Crystal record: K2AlGaS4 (C2)

This crystal was modelled from KAlS2 (C2/c; itself a constructed crystal) by replacing 50% of the Al by Ga in an ordered pattern.

Method
We optimised the atoms and lattice with plane-wave r2SCAN in our DFT code, keeping the symmetry. We then ran the hybrid HSE06 (our DFT code) and PBEsol+SOC (GPAW) on the result. For comparison we relaxed it with PBEsol (our DFT code).

Computing times, on virtual CPUs of a shared AMD EPYC server
Method | k-points | One run
r2SCAN (our DFT code) | 4×4×5 | 64 s on 1 CPU
PBEsol (our DFT code) | 4×4×5 | 37 s on 1 CPU
PBEsol+SOC (GPAW) | 4×4×5 | not given
r2SCAN+D3(BJ) (our DFT code) | 4×4×5 | 97 s on 2 CPUs
TPSSh (VASP) | 3×3×3 | not given
HSE06 (our DFT code) | 3×3×3 | 53 s on 1 CPU
One run is the wall time to compute the 8-atom cell from scratch, at fixed geometry with those k-points, plus any analysis of its bands, orbitals and charges, which differs between methods.

The formation energy's elemental references include the S8 molecule.

Properties
Band gap (eV): r2SCAN gives 3.82, HSE06 gives 4.37, PBEsol gives 3.20, PBEsol+SOC gives 3.15
Formation energy (eV/atom): r2SCAN gives −1.358, PBEsol gives −1.162
Volume per atom (Å³): r2SCAN gives 26.99, PBEsol gives 26.31
Mean static permittivity: PBEsol gives 7.9
Bulk modulus (GPa): PBEsol gives 18
Harmonic-mean electron mass (m_e): r2SCAN gives 0.368, PBEsol gives 0.336, PBEsol+SOC gives 0.338

In r2SCAN the valence edge is mainly S p.

Stability
At 0 K, r2SCAN finds a vibration that is very soft or unstable, though PBEsol finds no imaginary vibration at the zone centre.

Structure
The crystal is monoclinic (C2). Its primitive cell in fractional coordinates:
a, b, c = 6.645, 6.645, 5.891 Å; α, β, γ = 107.48°, 107.48°, 106.39°
Ga 0.4923 0.5077 0.25
Al 0.5077 0.4923 0.75
S 0.7952 0.5739 0.1322
S 0.2052 0.4248 0.8615
S 0.4261 0.2048 0.3678
S 0.5752 0.7948 0.6385
K 0.864 0.136 0.25
K 0.1344 0.8656 0.75

K has 6 S at 3.21 to 3.45 Å; Al has 4 S at 2.26 to 2.27 Å; Ga has 4 S at 2.28 to 2.29 Å.